Relaxed structures: amorphous Ge44As20Sb6S30

A learned potential made each cell by melting and quenching, and DFT then relaxed it at 0 K.

A cell of the glass, with its volume free (20 As, 44 Ge, 30 S and 6 Sb atoms), relaxed in r2SCAN+rVV10:
100
Lattice="13.3327 0 0 0 13.3327 0 0 0 13.3327" pbc="T T T"
As 8.454 3.597 0.03
S 12.147 2.98 0.347
Ge 7.213 7.652 0.464
As 5.975 0.977 0.68
S 0.923 5.759 0.671
Ge 7.139 11.038 1.055
Ge 11.503 0.875 1.162
S 0.663 9.678 1.226
S 10.718 6.068 1.308
Ge 11.738 9.264 1.387
As 8.238 13.265 1.378
Ge 6.559 3.2 1.54
Ge 4.798 4.898 1.5
As 3.931 8.417 1.739
S 8.335 9.19 1.662
S 10.853 11.338 1.686
Ge 10.507 3.793 1.848
Sb 1.074 1.598 1.916
Ge 3.161 12.177 1.968
Ge 1.234 4.209 2.282
As 5.798 6.941 2.358
Ge 5.021 10.587 2.37
As 3.62 1.072 2.761
Ge 0.975 11.29 2.806
S 3.273 4.681 3.132
Ge 10.913 8.015 3.406
S 7.421 3.307 3.588
Ge 2.197 8.119 3.625
Ge 11.909 11.87 3.611
As 7.916 0.039 3.853
Ge 13.216 7.059 3.892
S 13.234 4.8 3.974
As 8.179 10.947 4.512
S 11.239 2.197 4.557
S 1.911 10.165 4.577
Ge 5.843 10.2 4.649
Ge 10.278 0.174 4.76
Ge 5.918 4.698 4.839
S 11.469 9.978 4.852
Ge 3.476 0.488 5.156
Ge 9.246 5.513 5.362
S 3.543 7.398 5.361
S 1.341 1.038 5.544
Ge 6.317 7.81 5.558
As 4.511 2.665 5.817
S 8.91 7.826 6.034
Ge 4.544 11.707 6.146
S 13.263 7.365 6.175
Ge 10.933 2.892 6.702
S 7.276 4.692 6.773
S 11.008 5.098 6.775
Ge 13.062 9.763 6.752
Ge 8.085 11.644 6.863
Sb 2.116 6.461 7.118
Ge 13.238 0.088 7.209
S 6.241 12.897 7.188
As 10.157 12.909 7.305
Sb 2.452 3.325 7.394
Ge 8.977 1.784 7.663
Sb 6.187 2.529 7.876
Ge 5.628 8.602 7.89
S 12.672 2.235 7.988
Ge 3.827 10.28 8.117
Ge 9.471 8.363 8.154
S 11.404 9.382 8.494
Ge 1.691 9.08 8.649
As 7.676 9.935 8.603
As 4.401 4.218 9.041
As 3.567 0.56 9.073
S 8.903 6.508 9.277
As 1.205 0.042 9.472
Sb 5.436 6.671 9.814
Ge 4.693 11.796 9.879
Ge 9.438 2.61 10.06
Ge 10.27 12.522 10.062
Ge 2.897 7.499 10.331
As 1.028 11.065 10.297
S 11.147 4.121 10.407
S 1.57 5.623 10.458
Ge 4.027 2.316 10.781
Ge 8.489 10.914 10.825
Ge 10.279 6.101 11.024
As 7.397 3.565 11.152
Sb 13.218 1.661 11.332
S 12.188 7.257 11.34
Ge 12.116 11.389 11.333
S 9.936 0.925 11.527
As 6.29 1.367 11.499
S 9.25 8.973 11.682
Ge 3.104 10.992 11.688
As 5.937 8.679 11.894
As 6.341 11.099 12.066
Ge 11.398 9.158 12.271
Ge 2.104 4.708 12.42
Ge 3.525 8.666 12.514
As 2.236 2.277 12.605
S 4.302 5.237 12.684
S 12.943 13.009 12.885
S 3.07 12.694 13.124
Ge 8.997 5.979 13.187

A cell of the glass, with its volume free (20 As, 44 Ge, 30 S and 6 Sb atoms), relaxed in r2SCAN+rVV10:
100
Lattice="13.4725 0 0 0 13.4725 0 0 0 13.4725" pbc="T T T"
Ge 10.79 5.652 0.189
As 13.195 6.382 0.368
Ge 7.54 1.447 0.534
S 10.78 0.653 0.564
Ge 2.845 1.388 0.6
Ge 1.085 4.337 0.564
Ge 13.076 9.804 0.724
S 0.846 13.469 1.142
Ge 12.692 1.543 1.19
S 4.062 13.027 1.195
Ge 7.313 4.796 1.518
S 9.426 11.106 1.598
S 5.899 2.943 1.754
As 9.708 4.409 2.094
As 2.171 8.247 2.081
As 13.19 7.884 2.353
S 6.355 8.424 2.436
Ge 0.358 11.578 2.394
Ge 10.228 12.972 2.436
S 3.813 5.364 2.842
Ge 1.169 3.71 2.949
Ge 2.621 10.569 2.98
S 12.59 2.652 3.119
Ge 7.19 6.547 3.24
S 8.552 0.804 3.274
Ge 9.762 9.53 3.28
S 5.993 11.561 3.482
As 9.646 6.348 3.633
Ge 4.626 3.434 3.711
As 2.651 1.933 3.78
Ge 12.112 12.56 3.939
Ge 7.199 9.714 4.147
S 0.742 5.554 4.211
Ge 7.283 12.963 4.632
Ge 2.897 6.108 4.808
S 11.089 10.754 4.804
S 6.1 6.396 5.231
S 1.925 10.151 5.197
S 7.985 3.333 5.313
S 5.76 0.92 5.449
Sb 3.886 12.75 5.45
Ge 5.992 4.195 5.695
Ge 11.952 4.657 5.679
Ge 9.433 5.016 5.786
Ge 3.22 8.435 5.813
Ge 1.967 2.419 6.142
Ge 5.64 9.07 6.129
Ge 11.965 0.234 6.16
Ge 12.281 8.601 6.213
S 9.869 8.465 6.381
As 8.473 11.87 6.5
As 12.939 2.499 6.648
Ge 2.812 4.623 6.852
Sb 9.458 0.81 7.004
S 4.795 11.087 7.221
S 2.83 0.72 7.299
Ge 8.957 6.746 7.522
As 0.028 12.43 7.521
As 12.552 6.299 7.58
S 2.137 8.409 7.774
As 4.925 3.934 7.908
Ge 6.707 7.903 8.107
Ge 12.386 10.325 8.159
Ge 6.686 11.861 8.304
Ge 1.318 5.651 8.594
As 5.647 0.589 8.938
Ge 12.649 2.515 9.139
As 8.2 3.863 9.181
As 10.16 10.694 9.217
Ge 10.309 13.143 9.226
As 10.785 6.43 9.284
Sb 5.296 6.083 9.48
Ge 12.694 0.062 9.574
Ge 2.852 7.3 9.712
Ge 10.633 4.007 9.809
Sb 7.236 9.775 9.972
As 0.545 10.117 9.989
Ge 7.513 1.657 10.074
S 0.788 3.891 10.082
As 13.028 8.03 10.72
S 3.522 11.459 10.725
Ge 3.156 3.379 10.875
S 9.081 0.389 11.021
Ge 4.668 13.34 11.107
S 2.752 1.111 11.544
As 10.482 11.017 11.644
Ge 7.99 4.329 11.671
Sb 4.899 9.706 11.722
Sb 13.002 11.943 11.709
S 6.509 2.567 11.961
Ge 1.553 7.441 12.09
As 10.282 3.677 12.264
Ge 11.534 8.972 12.398
S 13.328 2.78 12.935
S 3.005 4.529 12.924
S 6.894 5.803 13.002
S 9.854 7.645 13.151
S 6.478 10.94 13.221
Ge 5.841 13.073 13.298
As 1.962 9.512 13.434

A cell of the glass, with its volume free (20 As, 44 Ge, 30 S and 6 Sb atoms), relaxed in r2SCAN+rVV10:
100
Lattice="13.552 0 0 0 13.552 0 0 0 13.552" pbc="T T T"
S 5.708 6.615 0.408
As 2.158 10.878 0.675
Ge 3.661 5.651 0.806
Ge 1.297 8.623 0.839
Ge 1.66 0.792 0.868
As 4.448 9.779 0.95
S 0.868 2.908 1.076
Ge 5.495 0.435 1.169
Ge 12.175 2.722 1.29
Sb 9.234 5.882 1.342
As 6.474 2.686 1.413
S 12.855 9.016 1.794
Sb 13.48 12.445 1.798
As 9.171 11.329 1.867
Ge 4.134 3.502 2.153
S 2.636 7.324 2.202
S 11.58 0.741 2.272
Ge 6.912 12.272 2.354
As 3.492 0.876 2.548
Sb 11.241 4.588 2.994
As 5.738 10.163 2.994
Ge 0.584 6.055 3.11
Ge 7.178 1.994 3.642
As 2.615 12.26 3.587
Ge 7.648 5.305 3.669
S 10.428 8.395 3.696
Ge 12.549 8.923 4.026
Ge 5.209 4.609 4.09
Ge 9.186 3.317 4.184
S 7.411 13.433 4.241
S 1.82 4.535 4.302
Ge 11.798 1.685 4.451
S 0.684 1.382 4.736
As 4.328 11.05 4.815
As 2.443 9.43 4.903
S 7.976 7.023 5.074
S 0.095 7.307 5.066
S 5.883 2.835 5.307
S 12.6 10.778 5.282
Ge 2.753 0.379 5.421
S 8.005 10.452 5.553
Ge 3.433 5.352 5.655
Ge 10.326 7.207 5.693
S 11.067 13.531 5.778
S 9.418 3.272 6.426
Ge 3.245 7.685 6.526
Ge 0.867 10.399 6.604
S 5.444 8.299 6.687
Sb 0.123 2.534 6.81
Ge 9.512 9.383 6.904
As 6.679 11.701 6.861
S 1.934 12.446 7.137
Ge 9.78 1.142 7.155
Ge 6.771 6.328 7.153
Ge 2.464 3.787 7.388
Ge 8.562 12.642 8.092
S 8.422 7.651 8.261
Ge 0.742 0.431 8.443
Ge 6.037 9.862 8.438
S 9.969 10.902 8.514
As 1.04 5.303 8.712
S 3.726 2.342 8.754
Ge 2.266 7.425 8.797
Ge 0.439 9.072 8.813
S 4.043 10.763 9.003
S 10.719 1.893 9.106
S 11.924 8.182 9.114
S 12.722 12.549 9.095
Sb 11.322 5.735 9.41
S 7.396 3.364 9.47
As 5.895 6.61 10.073
S 7.912 13.305 10.138
Ge 7.489 8.602 10.23
Ge 2.035 1.732 10.252
Ge 8.808 1.823 10.254
Ge 5.564 2.19 10.408
Ge 0.197 10.987 10.396
Ge 3.752 7.504 10.766
Ge 1.349 4.138 10.878
Ge 4.003 9.976 11.102
As 9.543 6.581 11.286
Ge 12.547 4.51 11.506
S 12.043 10.507 11.753
Ge 2.192 11.464 11.812
S 12.623 0.678 11.917
S 4.777 3.663 12.08
Ge 6.266 5.337 12.141
Ge 2.806 0.28 12.18
Ge 2.477 5.95 12.198
As 5.236 0.032 12.345
As 0.586 7.511 12.347
Ge 11.477 2.513 12.523
As 9.058 2.209 12.643
Ge 8.624 4.658 12.578
Sb 6.006 10.939 12.643
Ge 11.901 12.353 13.071
As 10.761 7.489 13.25
As 9.407 12.394 13.243
As 8.843 10.02 13.411
As 12.666 5.906 13.506

A cell of the glass, with its volume free (20 As, 44 Ge, 30 S and 6 Sb atoms), relaxed in r2SCAN+rVV10:
100
Lattice="13.3776 0 0 0 13.3776 0 0 0 13.3776" pbc="T T T"
Ge 2.853 5.505 0.234
S 10.401 4.319 0.294
Sb 3.222 11.309 0.46
Ge 12.209 1.393 0.593
As 6.9 12.653 0.556
Ge 6.97 4.638 0.834
Ge 12.311 5.357 1.066
Ge 11.273 7.558 1.221
S 13.296 12.863 1.227
Ge 9.045 0.187 1.345
Ge 2.608 0.884 1.383
S 4.784 1.993 1.558
Ge 4.635 4.212 1.588
As 5.782 8.726 1.794
S 2.121 6.872 1.899
S 12.624 9.09 2.08
S 1.485 2.866 2.2
Ge 8.972 4.035 2.231
S 10.128 11.81 2.216
Sb 5.419 11.396 2.44
As 9.205 7.212 2.543
Ge 11.689 2.066 2.954
Ge 3.656 8.185 2.95
S 2.344 10.07 3.012
As 9.207 1.786 3.188
Ge 12.211 4.499 3.344
Ge 12.995 13.303 3.458
Ge 8.365 11.236 3.603
S 4.389 4.907 3.719
As 9.944 5.359 4.047
As 9.447 9.038 4.125
S 1.769 0.073 4.185
Ge 11.876 9.135 4.175
Sb 2.551 2.403 4.444
As 0.774 5.35 4.642
As 12.923 11.214 4.888
Ge 6.462 4.555 4.979
S 6.626 7.086 4.959
Ge 4.451 7.838 5.317
Ge 12.852 7.278 5.546
Sb 2.504 10.709 5.454
S 4.905 9.987 5.713
S 6.842 1.653 5.9
As 0.329 3.214 5.905
Ge 8.942 11.879 5.983
Ge 8.087 8.484 6.138
As 10.761 2.366 6.402
S 3.929 0.38 6.551
S 12.259 0.649 6.591
Ge 8.794 0.859 6.575
Ge 11.338 11.922 6.566
As 1.221 8.64 6.659
S 5.028 4.467 6.896
Sb 2.795 6.523 7.024
S 11.693 6.389 7.315
Ge 9.496 6.941 7.485
Ge 7.376 10.586 7.539
S 8.42 4.928 7.687
Ge 5.57 1.42 7.869
Ge 1.094 2.409 8.289
Sb 2.41 0.063 8.403
Ge 6.335 5.342 8.488
S 6.286 12.657 8.729
Ge 11.65 10.85 8.755
S 9.17 0.999 8.893
Ge 10.445 3.069 8.948
S 5.986 7.499 8.973
As 13.339 9.086 9.034
Ge 9.306 10.046 9.118
S 3.759 9.876 9.183
Ge 3.72 7.598 9.369
S 2.602 3.588 9.485
Ge 1.735 10.819 9.544
S 9.414 7.796 9.575
As 12.536 1.831 9.876
Ge 3.804 1.702 10.195
Ge 12.423 12.696 10.305
Ge 7.617 0.038 10.396
S 6.076 4.255 10.392
S 13.327 5.656 10.723
Ge 8.301 3.733 10.83
Ge 8.946 11.441 11.108
Ge 12.791 7.814 11.175
As 5.922 10.193 11.429
As 1.082 12.072 11.642
S 4.59 12.058 11.707
Ge 3.16 7.357 11.925
Ge 9.354 5.917 12.03
As 2.151 0.931 12.083
Ge 5.848 0.907 12.126
Ge 0.175 2.339 12.104
As 11.024 12.014 12.207
S 1.251 8.581 12.31
As 10.591 8.124 12.366
As 10.191 0.88 12.681
Ge 0.595 4.718 12.696
S 7.518 2.868 12.882
As 7.782 10.534 13.036
S 7.42 6.542 13.134
Ge 4.489 9.084 13.1

A cell of the glass, with its volume free (20 As, 44 Ge, 30 S and 6 Sb atoms), relaxed in r2SCAN+rVV10:
100
Lattice="13.3296 0 0 0 13.3296 0 0 0 13.3296" pbc="T T T"
As 3.095 4.926 0.076
Ge 3.325 9.442 0.051
Ge 5.361 5.931 0.21
Ge 13.137 7.948 0.2
Ge 2.174 12.698 0.189
S 11.385 6.436 0.406
S 5.501 1.03 0.673
S 10.394 10.188 0.795
S 5.097 10.608 0.766
Ge 12.978 2.69 1.026
As 9.271 1.346 1.179
Ge 11.666 0.545 1.296
Ge 1.683 6.562 1.35
Ge 8.131 10.677 1.632
S 1.716 2.411 1.837
Ge 9.286 3.761 1.9
S 3.114 8.238 1.901
Ge 8.35 8.155 2.072
Ge 11.678 4.386 2.415
As 6.51 6.517 2.42
Sb 1.655 11.705 2.634
S 13.067 8.433 2.788
Ge 5.367 0.438 2.881
Ge 11.223 9.865 2.894
Ge 7.908 0.229 3.033
Ge 7.296 4.291 3.417
Ge 11.675 6.698 3.511
Sb 12.279 12.349 3.46
As 1.829 5.552 3.69
S 8.868 11.67 3.699
Sb 4.949 2.99 3.777
S 12.307 2.718 3.956
Ge 2.965 0.227 4.06
Ge 1.587 2.964 4.138
S 5.392 9.776 4.094
Ge 9.695 8.155 4.185
Ge 5.489 7.524 4.405
S 8.24 1.574 4.864
As 0.133 6.441 5.273
As 3.571 6.303 5.361
Ge 7.925 5.081 5.707
Ge 2.183 8.399 5.764
Sb 6.654 13.259 5.938
S 10.186 5.131 5.964
Ge 4.168 9.946 5.986
Ge 11.565 3.312 6.06
As 12.904 10.231 6.054
S 3.302 12.14 6.051
As 7.278 7.431 6.163
S 10.418 13.27 6.214
S 0.573 0.745 6.259
Ge 5.377 2.244 6.359
S 0.077 4.541 6.624
S 9.252 9.862 6.894
Ge 1.102 12.026 6.944
Ge 10.949 11.314 7.083
Ge 11.876 1.202 7.488
S 3.421 2.361 7.518
Ge 7.078 3.613 7.47
As 5.374 7.219 7.812
S 2.004 8.316 8.112
Ge 5.463 9.676 8.127
S 11.688 7.31 8.171
Ge 13.187 8.939 8.159
As 7.898 13.018 8.243
As 9.044 2.564 8.463
Ge 7.779 10.586 8.493
Ge 12.646 5.448 9.2
S 2.542 5.119 9.329
As 5.835 0.377 9.429
Ge 1.589 11.633 9.358
Ge 3.837 3.33 9.494
S 8.782 6.608 9.541
As 11.114 11.702 9.547
Ge 10.035 4.679 9.586
As 6.176 4.046 9.743
S 0.966 0.498 9.831
Ge 6.583 6.474 9.841
Ge 4.013 10.543 10.022
As 12.983 10.273 10.203
Ge 7.514 1.986 10.367
As 9.246 10.377 10.528
Sb 11.581 0.837 10.75
As 5.961 11.937 11.096
S 0.313 6.863 11.182
Ge 2.379 6.127 11.344
As 3.786 8.271 11.256
S 3.72 2.142 11.408
S 9.97 3.794 11.747
Ge 1.683 1.207 11.848
As 6.062 7.731 11.905
Ge 9.06 0.814 12.001
S 0.16 2.882 12.131
As 8.189 11.836 12.231
S 1.581 10.662 12.668
S 12.178 12.766 12.726
S 6.536 4.08 13.033
Sb 9.348 7.613 13.014
Ge 4.615 12.569 13.042
Ge 8.659 4.96 13.164

A cell of the glass, with its volume free (20 As, 44 Ge, 30 S and 6 Sb atoms), relaxed in r2SCAN+rVV10:
100
Lattice="13.4241 0 0 0 13.4241 0 0 0 13.4241" pbc="T T T"
Sb 5.582 2.739 0.136
As 6.199 13.026 0.203
S 12.304 5.122 0.391
S 3.267 1.808 0.492
Ge 0.006 7.222 0.709
Ge 10.254 5.683 1.036
S 2.805 11.646 1.004
Ge 6.282 10.364 1.121
S 9.618 13.415 1.088
Ge 5.124 6.4 1.18
S 8.352 9.382 1.453
S 13.06 1.508 1.717
S 1.832 4.824 1.794
As 9.343 3.593 1.998
S 6.984 6.45 2.409
Ge 6.868 0.787 2.49
S 2.602 8.368 2.548
As 5.376 2.875 2.786
Ge 3.276 6.24 2.781
Sb 12.233 11.213 2.984
Ge 2.779 12.719 3.021
Sb 10.301 7.427 3.076
Ge 7.24 4.345 3.227
Ge 0.375 13.407 3.203
Ge 10.302 13.016 3.256
S 5.576 10.558 3.407
S 12.761 7.231 3.525
As 11.181 3.462 3.621
Ge 5.234 12.825 3.744
S 2.099 10.882 4.292
Ge 3.762 9.1 4.425
S 8.607 12.119 4.417
As 9.938 1.601 4.646
Ge 8.912 9.782 4.669
Ge 10.041 5.327 4.878
S 2.681 3.125 5.096
Sb 3.97 5.369 5.354
Ge 11.348 10.285 5.384
As 0.467 0.901 5.48
Ge 7.705 4.963 5.599
Ge 12.657 8.179 5.57
S 7.262 7.144 5.863
As 13.393 4.608 5.98
As 5.987 12.936 6.099
Ge 11.569 0.768 6.276
S 1.358 8.229 6.305
Sb 1.411 11.956 6.486
As 11.587 6.212 6.665
Ge 1.768 6.059 6.805
Ge 3.409 2.261 7.012
Ge 3.774 13.251 6.981
As 5.742 9.772 7.085
Ge 8.258 9.925 7.138
Ge 11.239 11.961 7.233
Ge 5.484 7.284 7.357
Sb 7.707 1.272 7.533
Ge 6.976 3.799 7.666
S 11.272 2.187 8.046
Ge 13.157 3.35 8.073
As 4.587 4.078 8.196
As 9.066 11.95 8.314
S 1.516 1.864 8.415
S 12.795 12.16 8.876
Ge 11.192 7.173 8.986
As 8.993 8.391 9.046
S 12.88 8.627 9.046
S 1.876 5.914 9.096
Ge 4.817 10.231 9.293
As 4.268 12.655 9.334
S 7.771 4.859 9.536
Ge 6.884 6.954 9.474
Ge 6.211 0.795 9.694
S 3.178 8.825 9.765
Ge 0.111 4.775 9.985
Ge 9.843 10.499 10.069
As 4.902 2.845 10.32
Ge 12.299 10.435 10.318
Ge 2.569 2.013 10.545
S 11.539 5.636 10.585
S 6.272 10.405 10.946
As 2.452 12.982 11.019
Ge 7.677 0.133 11.596
Ge 6.726 8.247 11.677
S 11.799 0.502 11.831
S 8.564 2.174 11.949
As 0.948 3.322 11.902
S 1.477 6.893 12.118
Ge 2.615 9.037 12.079
As 8.916 11.369 12.088
As 4.818 5.113 12.528
S 8.911 6.233 12.778
Ge 8.974 8.606 12.771
Ge 13.096 10.496 12.862
Ge 0.379 0.761 13.029
Ge 2.44 5.016 13.035
S 11.804 8.608 13.003
Ge 11.031 12.123 13.082
Ge 3.799 13.187 13.123
As 4.926 8.496 13.311
Ge 10.404 2.048 13.38
